Relaxed surfaces of MgGa2Li6 (P-3m1)

Miller indices refer to the conventional cell with roughly a = 4.5 Å, c = 8.3 Å. A slab's termination, or an adsorbate's site, needn't be the most stable one. Unless it was free, the lattice is the bulk crystal's, which may come from another functional.

A (10-11) slab (20 Ga, 60 Li and 10 Mg atoms), relaxed in r2SCAN+rVV10:
90
Lattice="8.9989 0 0 2.2497 9.1961 0 0 0 31.9677" pbc="T T F"
Li 2.387 4.357 7.445
Mg 8.992 0.01 7.624
Li 6.568 3.999 7.645
Li 4.449 1.579 7.74
Li 4.781 7.747 7.769
Li 8.689 7.795 7.785
Li 9.042 2.627 8.344
Ga 2.266 6.688 8.85
Ga 2.156 1.237 9.112
Ga 6.835 1.292 9.092
Ga 6.736 6.388 9.054
Li 4.454 5.08 9.397
Li 9.052 5.209 9.375
Li 6.741 8.986 9.783
Li 2.206 3.841 10.312
Li 2.242 9.086 10.253
Li 6.82 3.855 10.398
Mg 4.518 7.556 10.626
Li 4.51 2.276 10.718
Mg 8.963 7.6 10.654
Li 9.006 2.294 11.032
Li 2.252 6.249 11.52
Li 6.741 6.219 11.63
Li 2.298 0.88 11.818
Li 6.707 0.91 11.816
Ga 4.502 4.749 12.186
Ga 9.002 4.805 12.197
Ga 6.752 8.728 12.656
Ga 2.256 8.771 12.835
Li 2.238 3.501 13.025
Li 6.765 3.492 13.085
Li 4.508 7.312 13.436
Li 8.991 7.324 13.447
Li 4.499 2.098 13.721
Li 9.003 2.112 13.851
Mg 6.747 5.926 14.302
Mg 2.249 5.953 14.26
Li 2.224 0.545 14.566
Li 6.782 0.547 14.575
Li 4.497 4.496 14.971
Li 9.003 4.524 14.967
Li 6.746 8.383 15.406
Li 2.257 8.347 15.496
Ga 2.245 3.113 15.73
Ga 6.751 3.103 15.762
Ga 4.505 7.023 16.238
Ga 8.997 7.034 16.206
Li 4.492 1.789 16.472
Li 9.003 1.754 16.562
Li 2.252 5.641 16.997
Li 6.746 5.612 17.001
Li 2.275 0.395 17.402
Li 6.717 0.393 17.393
Mg 4.5 4.184 17.708
Mg 9.001 4.211 17.665
Li 6.745 8.024 18.117
Li 2.25 8.039 18.246
Li 2.241 2.825 18.532
Li 6.757 2.813 18.521
Li 4.512 6.635 18.943
Li 8.983 6.644 18.883
Ga 4.493 1.366 19.133
Ga 8.996 1.408 19.312
Ga 6.747 5.331 19.771
Ga 2.247 5.388 19.782
Li 2.202 0.061 20.149
Li 6.792 0.031 20.152
Li 9.007 3.918 20.337
Li 4.498 3.888 20.448
Li 6.742 7.843 20.935
Mg 6.785 2.536 21.314
Mg 2.231 2.58 21.342
Li 2.239 7.861 21.25
Li 8.928 6.282 21.57
Li 4.508 1.051 21.714
Li 4.543 6.296 21.656
Li 9.007 1.151 22.185
Li 6.696 4.928 22.593
Li 2.295 5.056 22.571
Ga 9.012 3.749 22.914
Ga 8.913 8.845 22.876
Ga 4.593 8.9 22.856
Ga 4.483 3.449 23.118
Li 6.706 7.51 23.624
Li 7.06 2.342 24.182
Li 1.968 2.39 24.199
Li 2.3 8.558 24.228
Mg 4.506 0.93 24.344
Li 9.18 6.138 24.322
Li 4.362 5.779 24.523

A (01-11) slab (6 Ga, 18 Li and 3 Mg atoms), relaxed in r2SCAN+rVV10:
27
Lattice="4.4995 0 0 -2.2497 9.1961 0 0 0 24.5205" pbc="T T F"
Li 0.007 1.656 6.95
Li 2.258 4.12 7.417
Li 0.006 7.774 7.371
Ga 2.259 8.741 8.602
Mg 2.256 1.456 8.785
Ga 0.008 3.598 8.948
Li 2.246 6.166 9.336
Li 0.004 8.31 10.099
Li 0.005 1.331 10.493
Li 2.252 3.565 10.622
Li -0.005 5.636 10.902
Li 2.251 8.167 11.494
Ga 2.255 1.036 12.022
Mg 0 3.302 12.26
Ga 2.245 5.569 12.499
Li -0.002 7.634 13.026
Li 0.005 0.969 13.619
Li 2.248 3.039 13.899
Li -0.005 5.274 14.028
Li 2.246 7.49 14.422
Li 2.254 0.439 15.185
Ga -0.008 3.007 15.572
Mg 2.243 5.149 15.735
Ga -0.009 7.059 15.918
Li 2.241 2.484 17.104
Li 2.244 8.027 17.15
Li -0.007 4.948 17.571

A (10-10) slab (12 Ga, 36 Li and 6 Mg atoms), relaxed in r2SCAN+rVV10 with the first 24 atoms held:
54
Lattice="8.3297 0 0 0 8.9989 0 0 0 26.01" pbc="T T F"
Mg 0 2.25 11.057
Li 2.72 2.25 11.057
Li 5.61 2.25 11.057
Mg 0 6.749 11.057
Li 2.72 6.749 11.057
Li 5.61 6.749 11.057
Ga 1.891 0 12.356
Li 4.719 0 12.356
Li 7.399 0 12.356
Ga 1.891 4.499 12.356
Li 4.719 4.499 12.356
Li 7.399 4.499 12.356
Li 0.93 2.25 13.654
Li 3.611 2.25 13.654
Ga 6.438 2.25 13.654
Li 0.93 6.749 13.654
Li 3.611 6.749 13.654
Ga 6.438 6.749 13.654
Mg 0 0 14.953
Li 2.72 0 14.953
Li 5.61 0 14.953
Mg 0 4.499 14.953
Li 2.72 4.499 14.953
Li 5.61 4.499 14.953
Li 1.986 -0.001 7.111
Li 2.841 4.493 7.082
Mg 8.322 4.488 7.617
Li 7.633 1.762 8.294
Li 7.641 7.226 8.291
Li 4.772 2.294 8.386
Li 4.773 6.705 8.373
Ga 1.929 6.615 8.546
Ga 1.923 2.376 8.554
Li 3.62 8.991 9.634
Li 3.625 4.503 9.747
Ga 6.431 4.484 9.678
Li 0.938 8.995 9.73
Ga 6.375 0.001 9.891
Li 1.032 4.504 9.971
Li 7.297 2.246 16.039
Ga 1.955 6.749 16.119
Li 4.705 2.246 16.263
Ga 1.898 2.265 16.332
Li 7.392 6.753 16.28
Li 4.709 6.757 16.376
Ga 6.401 0.134 17.464
Ga 6.406 4.373 17.456
Li 3.557 0.044 17.637
Li 3.558 4.455 17.624
Li 0.697 4.987 17.716
Li 0.688 8.522 17.718
Mg 0.008 2.261 18.393
Li 5.489 2.256 18.928
Li 6.344 6.75 18.899

A (10-13) slab (10 Ga, 30 Li and 5 Mg atoms), relaxed in r2SCAN+rVV10 with the first 9 atoms held:
45
Lattice="4.4995 0 0 2.2497 14.3541 0 0 0 23.5134" pbc="T T F"
Li 4.499 6.412 11.711
Li 2.25 7.987 11.682
Ga 4.499 12.801 11.724
Li 4.499 0.063 11.753
Mg 2.25 1.66 11.757
Li 4.499 3.258 11.761
Ga 2.25 4.874 11.79
Li 4.499 9.688 11.831
Li 2.25 11.262 11.803
Li 4.5 12.44 6.589
Li 4.498 6.292 6.906
Li 4.499 3.394 6.999
Li 4.499 9.701 7.116
Li 2.249 14.162 7.377
Li 2.249 1.89 7.485
Ga 2.248 4.884 7.49
Mg 2.249 7.966 7.484
Ga 2.25 11.256 7.583
Ga 4.499 1.651 9.392
Mg 4.498 4.844 9.39
Ga 4.499 8.045 9.419
Li 4.499 11.237 9.37
Li 2.25 0.027 9.478
Li 2.248 3.255 9.598
Li 2.25 9.6 9.569
Li 2.25 6.46 9.68
Li 2.249 12.852 9.719
Li 4.501 4.823 13.794
Li 4.5 11.215 13.833
Li 2.251 0.066 13.915
Li 4.5 8.075 13.944
Li 2.25 3.294 14.035
Ga 4.5 1.67 14.121
Li 2.25 6.438 14.143
Ga 2.25 9.63 14.095
Mg 2.251 12.83 14.123
Ga 4.499 6.419 15.931
Li 2.251 1.431 16.028
Mg 4.501 9.709 16.03
Ga 4.501 12.791 16.024
Li 4.5 3.513 16.137
Li 2.25 7.974 16.397
Li 2.251 14.28 16.514
Li 2.251 11.383 16.608
Li 2.249 5.235 16.924

A (11-26) slab (18 Ga, 54 Li and 9 Mg atoms), relaxed in r2SCAN+rVV10 with the first 27 atoms held:
81
Lattice="7.7933 0 0 0 15.8616 0 0 0 24.6113" pbc="T T F"
Li 3.897 11.547 10.704
Li 3.897 1.031 10.8
Mg 3.897 6.289 10.752
Li 2.598 3.886 11.142
Ga 2.598 9.197 11.18
Li 2.598 14.511 11.224
Ga 1.299 1.467 11.506
Li 1.299 6.777 11.544
Li 1.299 12.014 11.462
Mg 0 4.374 11.934
Li 0 9.632 11.886
Li 0 14.978 11.982
Li 6.494 1.971 12.323
Ga 6.494 7.282 12.362
Li 6.494 12.596 12.405
Li 5.196 10.1 12.644
Li 5.196 4.863 12.725
Ga 5.196 15.414 12.687
Mg 3.897 2.46 13.115
Li 3.897 7.717 13.067
Li 3.897 13.064 13.163
Li 2.598 0.057 13.505
Ga 2.598 5.368 13.543
Li 2.598 10.682 13.587
Li 1.299 8.185 13.825
Li 1.299 2.948 13.907
Ga 1.299 13.499 13.869
Li 0.278 1.102 6.711
Li 0.233 6.842 7.14
Mg 0.909 13.73 7.079
Li 6.748 9.795 7.473
Li 3.852 15.157 7.674
Li 6.611 4.549 7.821
Li 5.483 12.699 7.792
Ga 6.567 15.197 7.964
Li 5.357 1.781 8.081
Li 3.833 5.138 8.135
Ga 5.424 7.465 8.141
Mg 4.056 10.181 8.451
Li 2.696 7.728 8.679
Li 2.604 2.704 8.832
Ga 2.785 13.025 8.922
Li 1.278 10.793 9.046
Ga 1.296 5.348 9.225
Li 1.303 15.805 9.191
Li 0.005 2.891 9.561
Mg 0.02 8.219 9.625
Li 7.731 13.303 9.555
Li 6.49 5.834 10.022
Ga 6.463 11.025 9.972
Li 6.557 0.615 10.214
Ga 5.148 3.453 10.226
Li 5.125 14.071 10.155
Li 5.18 8.712 10.515
Li 7.727 11.213 14.159
Mg 0.011 0.522 14.391
Li 0.014 5.866 14.439
Li 6.474 13.962 14.465
Ga 6.565 3.406 14.686
Li 5.177 6.03 14.722
Li 6.466 8.804 14.702
Ga 5.19 11.657 15.126
Li 5.206 1.127 15.171
Mg 3.898 14.591 15.428
Li 3.979 3.719 15.647
Ga 2.447 1.475 15.778
Li 2.906 6.84 15.9
Li 2.61 12.034 15.907
Ga 1.072 9.833 15.978
Li 3.772 9.475 16.059
Li 1.323 4.131 16.153
Mg 7.673 12.529 16.495
Li 1.289 15.038 16.591
Ga 5.491 7.485 16.738
Ga 6.4 15.129 16.815
Li 7.579 1.809 16.873
Li 6.273 4.902 17.016
Li 0.315 7.563 17.149
Li 6.377 10.029 17.184
Li 4.98 12.981 17.581
Li 4.148 0.686 17.731

A (12-31) slab (16 Ga, 48 Li and 8 Mg atoms), relaxed in r2SCAN+rVV10 with the first 26 atoms held:
72
Lattice="9.4673 0 0 -4.1212 10.6365 0 0 0 25.7629" pbc="T T F"
Ga 3.803 0.944 10.86
Li 0.125 8.502 11.044
Li 0.814 5.301 11.18
Li 1.32 2.192 11.351
Li -2.233 9.688 11.511
Li -1.728 6.579 11.683
Li -1.039 3.377 11.818
Ga 8.872 0.299 12.002
Mg 5.346 7.781 12.156
Ga 5.941 4.627 12.31
Li 6.385 1.549 12.494
Li 2.953 8.984 12.63
Li 3.458 5.875 12.802
Li 4.026 2.735 12.961
Li 0.411 10.262 13.133
Li 1.1 7.061 13.268
Ga 1.544 3.983 13.452
Mg 2.138 0.829 13.607
Ga -1.388 8.311 13.761
Li -0.944 5.233 13.945
Li -0.255 2.032 14.08
Li 5.597 9.559 14.252
Li 6.165 6.418 14.412
Li 6.67 3.309 14.583
Li 7.359 0.108 14.719
Ga 3.682 7.666 14.903
Li -3.041 9.305 6.97
Li -0.115 2.204 7.106
Li 6.987 5.939 7.187
Li 6.09 1.756 7.592
Ga 4.086 10.364 7.758
Mg 4.502 7.329 7.92
Li 2.059 8.719 7.886
Li 2.397 5.244 8.038
Ga 4.96 4.381 8.153
Li 3.074 2.369 8.406
Li -0.508 9.863 8.774
Li 0.063 6.65 8.924
Ga 0.615 3.609 9.247
Mg 1.087 0.451 9.282
Ga -2.412 7.901 9.311
Li 7.53 4.627 9.503
Li 8.18 1.674 9.7
Li 4.582 9.13 10.015
Li 5.569 2.825 10.23
Li 5.236 6.024 10.17
Li 2.178 10.363 10.201
Ga 2.602 7.248 10.291
Mg 3.217 4.16 10.592
Mg 4.268 4.45 15.171
Ga 4.882 1.362 15.472
Li 1.916 5.785 15.533
Li 2.249 2.586 15.593
Li 1.185 8.884 15.562
Li -1.219 10.116 15.748
Li -0.696 6.937 16.063
Li -0.045 3.983 16.26
Ga 0.429 0.709 16.452
Ga 6.87 5.001 16.516
Mg -3.07 8.159 16.481
Li 7.422 1.96 16.839
Li 3.871 9.383 16.989
Li 4.411 6.241 17.357
Ga 2.524 4.229 17.61
Li 5.087 3.366 17.725
Mg 2.982 1.281 17.843
Li 1.304 10.528 17.877
Ga -0.723 8.883 18.005
Li 1.394 6.854 18.171
Li 0.498 2.671 18.576
Li -1.868 6.406 18.657
Li -3.063 9.942 18.793

A (0001) slab (4 Ga, 12 Li and 2 Mg atoms), relaxed in r2SCAN+rVV10:
18
Lattice="4.4995 0 0 -2.2497 3.8967 0 0 0 29.8717" pbc="T T F"
Li 0 2.598 7.155
Li 0 0 8.048
Ga 2.25 1.299 8.847
Li 0 2.598 9.833
Mg 0 0 10.762
Li 2.25 1.299 11.685
Ga 0 2.598 12.671
Li 0 0 13.486
Li 2.25 1.299 14.379
Li 0 2.598 15.492
Li 0 0 16.385
Ga 2.25 1.299 17.2
Li 0 2.598 18.187
Mg 0 0 19.11
Li 2.25 1.299 20.038
Ga 0 2.598 21.025
Li 0 0 21.824
Li 2.25 1.299 22.717

A (11-24) slab (14 Ga, 42 Li and 7 Mg atoms), relaxed in r2SCAN+rVV10 with the first 23 atoms held:
63
Lattice="7.7933 0 0 0 12.2624 0 0 0 24.8548" pbc="T T F"
Li 5.196 8.111 10.493
Ga 6.494 5.292 10.759
Mg 0 2.356 10.899
Ga 1.299 11.683 11.039
Li 2.598 8.864 11.306
Li 3.897 5.855 11.367
Li 5.196 2.988 11.582
Li 6.494 0.073 11.745
Li 1.299 6.46 12.021
Li 0 9.469 11.959
Ga 2.598 3.641 12.287
Mg 3.897 0.705 12.427
Ga 5.196 10.032 12.568
Li 6.494 7.213 12.834
Li 0 4.204 12.895
Li 1.299 1.337 13.11
Li 2.598 10.685 13.273
Li 5.196 4.809 13.549
Li 3.897 7.818 13.488
Ga 6.494 1.99 13.815
Mg 0 11.317 13.956
Ga 1.299 8.381 14.096
Li 2.598 5.562 14.362
Li 4.174 2.185 7.164
Li 2.468 5.051 7.189
Mg 0.777 7.514 7.291
Li 5.602 11.401 7.479
Li 3.847 8.829 7.759
Ga 1.704 2.662 8.176
Ga 6.478 8.927 8.156
Li 2.711 0.064 8.281
Li 5.468 6.385 8.301
Li 6.822 3.513 8.463
Li 0.011 0.61 8.686
Li 1.166 9.853 9.025
Ga 2.745 6.92 9.225
Ga 5.209 1.17 9.445
Mg 3.983 4 9.413
Li 1.255 4.726 9.927
Li 0.017 7.362 9.883
Li 6.541 10.673 9.979
Li 3.919 11.044 10.311
Li 2.643 1.703 10.369
Li 3.875 2.629 14.544
Li 5.15 11.97 14.486
Li 1.252 3 14.876
Li 6.538 8.947 14.928
Li 7.777 6.311 14.971
Ga 2.584 0.24 15.41
Mg 3.811 9.673 15.442
Ga 5.048 6.753 15.63
Li 6.627 3.82 15.83
Li 7.782 0.8 16.169
Li 0.972 10.16 16.391
Li 5.082 1.347 16.574
Li 2.325 7.288 16.554
Ga 1.315 4.746 16.699
Ga 6.09 11.011 16.679
Li 3.946 4.844 17.096
Li 2.191 2.272 17.376
Mg 7.016 6.159 17.564
Li 5.325 8.622 17.666
Li 3.62 11.488 17.691

A (11-20) slab (10 Ga, 30 Li and 5 Mg atoms), relaxed in r2SCAN+rVV10:
45
Lattice="7.7933 0 0 0 8.3297 0 0 0 23.3189" pbc="T T F"
Li 5.106 0.792 6.912
Li 2.688 7.538 6.912
Li 0.176 2.717 7.009
Li 7.617 5.613 7.009
Li 5.149 3.634 7.21
Li 2.644 4.696 7.21
Mg 0 0 7.444
Ga 2.61 1.896 7.457
Ga 5.184 6.434 7.457
Ga 6.515 1.896 9.248
Ga 1.278 6.434 9.248
Mg 3.897 0 9.299
Li 1.282 3.62 9.367
Li 6.511 4.71 9.367
Li 3.972 2.746 9.51
Li 3.821 5.584 9.51
Li 1.32 0.947 9.567
Li 6.473 7.383 9.567
Mg 0 0 11.659
Li 5.185 0.935 11.659
Ga 2.614 1.93 11.659
Li 7.744 2.729 11.659
Li 5.241 3.66 11.659
Li 2.553 4.67 11.659
Li 0.05 5.601 11.659
Ga 5.179 6.399 11.659
Li 2.608 7.395 11.659
Li 1.32 0.947 13.752
Li 3.972 2.746 13.809
Li 3.821 5.584 13.809
Li 6.473 7.383 13.752
Mg 3.897 0 14.02
Li 1.282 3.62 13.952
Li 6.511 4.71 13.952
Ga 6.515 1.896 14.071
Ga 1.278 6.434 14.071
Mg 0 0 15.875
Ga 2.61 1.896 15.862
Ga 5.184 6.434 15.862
Li 5.149 3.634 16.109
Li 2.644 4.696 16.109
Li 0.176 2.717 16.31
Li 7.617 5.613 16.31
Li 5.106 0.792 16.407
Li 2.688 7.538 16.407

A (01-13) slab (10 Ga, 30 Li and 5 Mg atoms), relaxed in r2SCAN+rVV10 with the first 15 atoms held:
45
Lattice="4.4995 0 0 -2.2497 14.3541 0 0 0 24.9223" pbc="T T F"
Li 2.25 1.595 10.887
Mg 0 6.347 10.933
Li 2.25 11.099 10.979
Ga 2.25 4.191 11.719
Li 0 9.002 11.682
Li 2.25 13.731 11.761
Li 0 2.136 12.366
Li 2.25 6.865 12.444
Ga 0 11.676 12.407
Li 0 4.768 13.148
Mg 2.25 9.52 13.194
Li 0 14.272 13.24
Li 2.25 12.176 13.944
Li 2.25 2.551 14.022
Ga 0 7.365 13.98
Li 2.25 5.307 6.555
Li 0 2.562 6.949
Li 2.25 0.394 7.809
Li 2.25 10.153 7.85
Ga 0 11.839 7.795
Ga 0 4.989 8.07
Li 2.25 13.12 8.186
Li 0 7.765 8.377
Mg 2.25 3.239 8.741
Ga 0 1.212 9.338
Li 2.25 5.925 9.348
Li 0 10.189 9.665
Li 0 13.225 10.133
Ga 2.25 8.454 10.205
Li 0 3.683 10.348
Li 2.25 5.399 14.548
Ga 0 0.406 14.718
Li 0 10.046 14.72
Mg 0 12.706 15.444
Li 0 2.904 15.513
Li 2.25 7.934 15.52
Li 0 5.686 16.167
Ga 2.25 10.69 16.292
Li 2.25 1.217 16.511
Ga 2.25 3.938 16.7
Li 0 8.642 16.964
Li 2.25 13.419 17.1
Li 0 11.249 17.913
Mg 0 3.54 18.142
Li 2.25 6.111 18.174

A (11-25) slab (16 Ga, 48 Li and 8 Mg atoms), relaxed in r2SCAN+rVV10 with the first 28 atoms held:
72
Lattice="7.7933 0 0 3.8967 13.997 0 0 0 25.3864" pbc="T T F"
Mg 3.897 3.149 10.685
Ga 2.598 6.083 10.866
Li 9.092 8.914 10.909
Li 7.793 11.911 11.176
Li 2.598 0.787 11.276
Li 1.299 3.703 11.433
Li 7.793 6.576 11.532
Li 6.494 9.573 11.799
Ga 5.196 12.405 11.843
Mg 7.793 1.341 12.024
Ga 6.494 4.275 12.205
Li 5.196 7.106 12.248
Li 3.897 10.103 12.515
Li 10.391 12.977 12.615
Li 5.196 1.895 12.771
Li 3.897 4.768 12.871
Li 2.598 7.765 13.138
Ga 9.092 10.597 13.181
Mg 7.793 13.53 13.363
Ga 2.598 2.467 13.544
Li 9.092 5.298 13.587
Li 7.793 8.295 13.854
Li 6.494 11.169 13.954
Li 1.299 0.087 14.11
Li 7.793 2.96 14.21
Li 6.494 5.957 14.477
Ga 5.196 8.789 14.52
Mg 3.897 11.722 14.701
Li 8.26 3.363 6.961
Li 6.625 6.274 7.239
Mg 4.496 8.256 7.759
Li 6.725 1.194 7.891
Ga 5.716 3.83 7.929
Li 3.879 1.845 8.135
Li 7.721 9.814 8.161
Li 3.043 4.73 8.376
Li 9.377 12.389 8.365
Li 9.332 7.407 8.602
Ga 10.361 9.908 8.641
Li 6.538 13.486 9.048
Ga 1.327 2.108 9.21
Mg 7.95 4.922 9.386
Ga 6.636 7.864 9.546
Li 5.076 10.745 9.565
Li 3.916 13.666 9.843
Li 5.196 5.61 9.967
Li 6.54 2.615 10.082
Li 3.907 8.28 10.337
Ga 5.164 0.287 10.367
Li 10.41 11.437 10.68
Li 5.177 3.434 14.707
Ga 6.526 0.587 15.019
Li 3.887 6.591 15.049
Li 9.047 12.257 15.305
Li 2.597 9.261 15.419
Li 3.877 1.205 15.544
Li 2.717 4.126 15.822
Ga 8.951 7.007 15.84
Mg 7.637 9.949 16.001
Ga 6.466 12.763 16.176
Li 1.256 1.385 16.338
Ga 5.225 4.963 16.746
Li 6.255 7.464 16.785
Li 6.209 2.482 17.021
Li 4.751 10.141 17.01
Li 7.866 5.057 17.225
Li 3.915 13.026 17.251
Ga 9.871 11.041 17.457
Li 8.862 13.678 17.496
Mg 3.297 6.615 17.627
Li 8.961 8.597 18.147
Li 7.326 11.508 18.425

A (11-23) slab (24 Ga, 72 Li and 12 Mg atoms), relaxed in r2SCAN+rVV10 with the first 42 atoms held:
108
Lattice="11.407 0 0 -5.3244 14.649 0 0 0 24.8078" pbc="T T F"
Li -0.676 3.9 10.62
Li -3.338 11.225 10.62
Li 4.096 1.489 10.691
Mg 6.083 6.357 10.656
Li 1.434 8.813 10.691
Mg 3.42 13.681 10.656
Li 8.537 1.721 11.242
Ga 3.814 4.15 11.213
Li -0.913 6.578 11.181
Li 5.875 9.045 11.242
Ga 1.152 11.475 11.213
Li -3.575 13.903 11.181
Ga 8.351 4.417 11.847
Li 3.628 6.847 11.818
Ga 5.689 11.742 11.847
Li 0.966 14.171 11.818
Li 1.671 1.989 11.879
Li -0.991 9.314 11.879
Mg 6.083 2.211 12.404
Li 1.434 4.667 12.439
Li 8.069 7.079 12.368
Mg 3.42 9.535 12.404
Li -1.228 11.992 12.439
Li 5.407 14.403 12.368
Li 10.494 2.432 12.929
Li 7.832 9.757 12.929
Ga 3.814 0.004 12.961
Li 5.875 4.899 12.99
Ga 1.152 7.329 12.961
Li 3.212 12.224 12.99
Ga 8.351 0.271 13.595
Li 3.628 2.701 13.566
Li -0.991 5.168 13.627
Ga 5.689 7.596 13.595
Li 0.966 10.025 13.566
Li -3.653 12.492 13.627
Li 8.069 2.933 14.116
Li 5.407 10.257 14.116
Li 1.434 0.521 14.187
Mg 3.42 5.389 14.152
Li -1.228 7.846 14.187
Mg 0.758 12.714 14.152
Li 4.239 9.693 6.891
Mg 6.431 12.655 6.904
Li 6.848 2.224 6.957
Li -0.891 14.321 7.546
Li -0.095 2.863 7.562
Li 1.865 7.073 7.623
Li -2.849 10.135 7.564
Ga 3.921 12.155 7.884
Ga 6.53 4.738 7.98
Li 9.241 0.263 8.085
Li 6.41 7.592 8.11
Li 4.473 2.811 8.363
Li 1.888 10.221 8.369
Ga -2.832 12.65 8.546
Li 1.706 0.529 8.586
Ga -0.128 5.349 8.623
Li -0.846 7.94 8.67
Li 1.517 12.974 8.701
Li 4.117 5.608 8.757
Mg 8.762 3.192 8.914
Mg 6.052 10.459 8.989
Li 8.608 5.949 9.291
Ga 3.887 8.312 9.344
Ga 6.556 0.975 9.366
Li 1.803 3.493 9.512
Li -0.873 10.867 9.486
Li 5.908 13.235 9.573
Ga -0.427 1.31 10.042
Ga -3.104 8.615 10.027
Li 6.292 3.605 10.243
Li 3.626 10.983 10.182
Li -0.925 13.517 10.191
Li 1.753 6.176 10.251
Li 5.877 0.763 14.626
Li 7.75 5.57 14.557
Li 3.211 8.141 14.565
Li 5.103 12.878 14.616
Ga 1.2 3.131 14.781
Ga -1.477 10.436 14.766
Li -1.729 13.16 15.235
Li 10.376 0.879 15.322
Li 7.701 8.253 15.295
Ga 2.947 10.771 15.441
Ga 5.616 3.434 15.464
Li 0.895 5.797 15.517
Mg 3.451 1.287 15.819
Mg 0.741 8.555 15.894
Li -1.058 3.806 16.138
Li 5.386 6.138 16.051
Li 2.661 13.421 16.107
Ga -1.776 6.397 16.185
Li -3.61 11.217 16.222
Ga -4.396 13.745 16.262
Li 7.615 1.525 16.438
Li 5.03 8.935 16.445
Li 3.093 4.154 16.698
Li 0.262 11.483 16.722
Ga 2.974 7.008 16.828
Ga 0.257 14.24 16.924
Li 0.945 1.611 17.244
Li 7.638 4.673 17.185
Li -1.809 8.884 17.246
Li 5.07 12.074 17.262
Li 5.264 2.054 17.917
Li 2.655 9.522 17.851
Mg -2.252 13.74 17.904
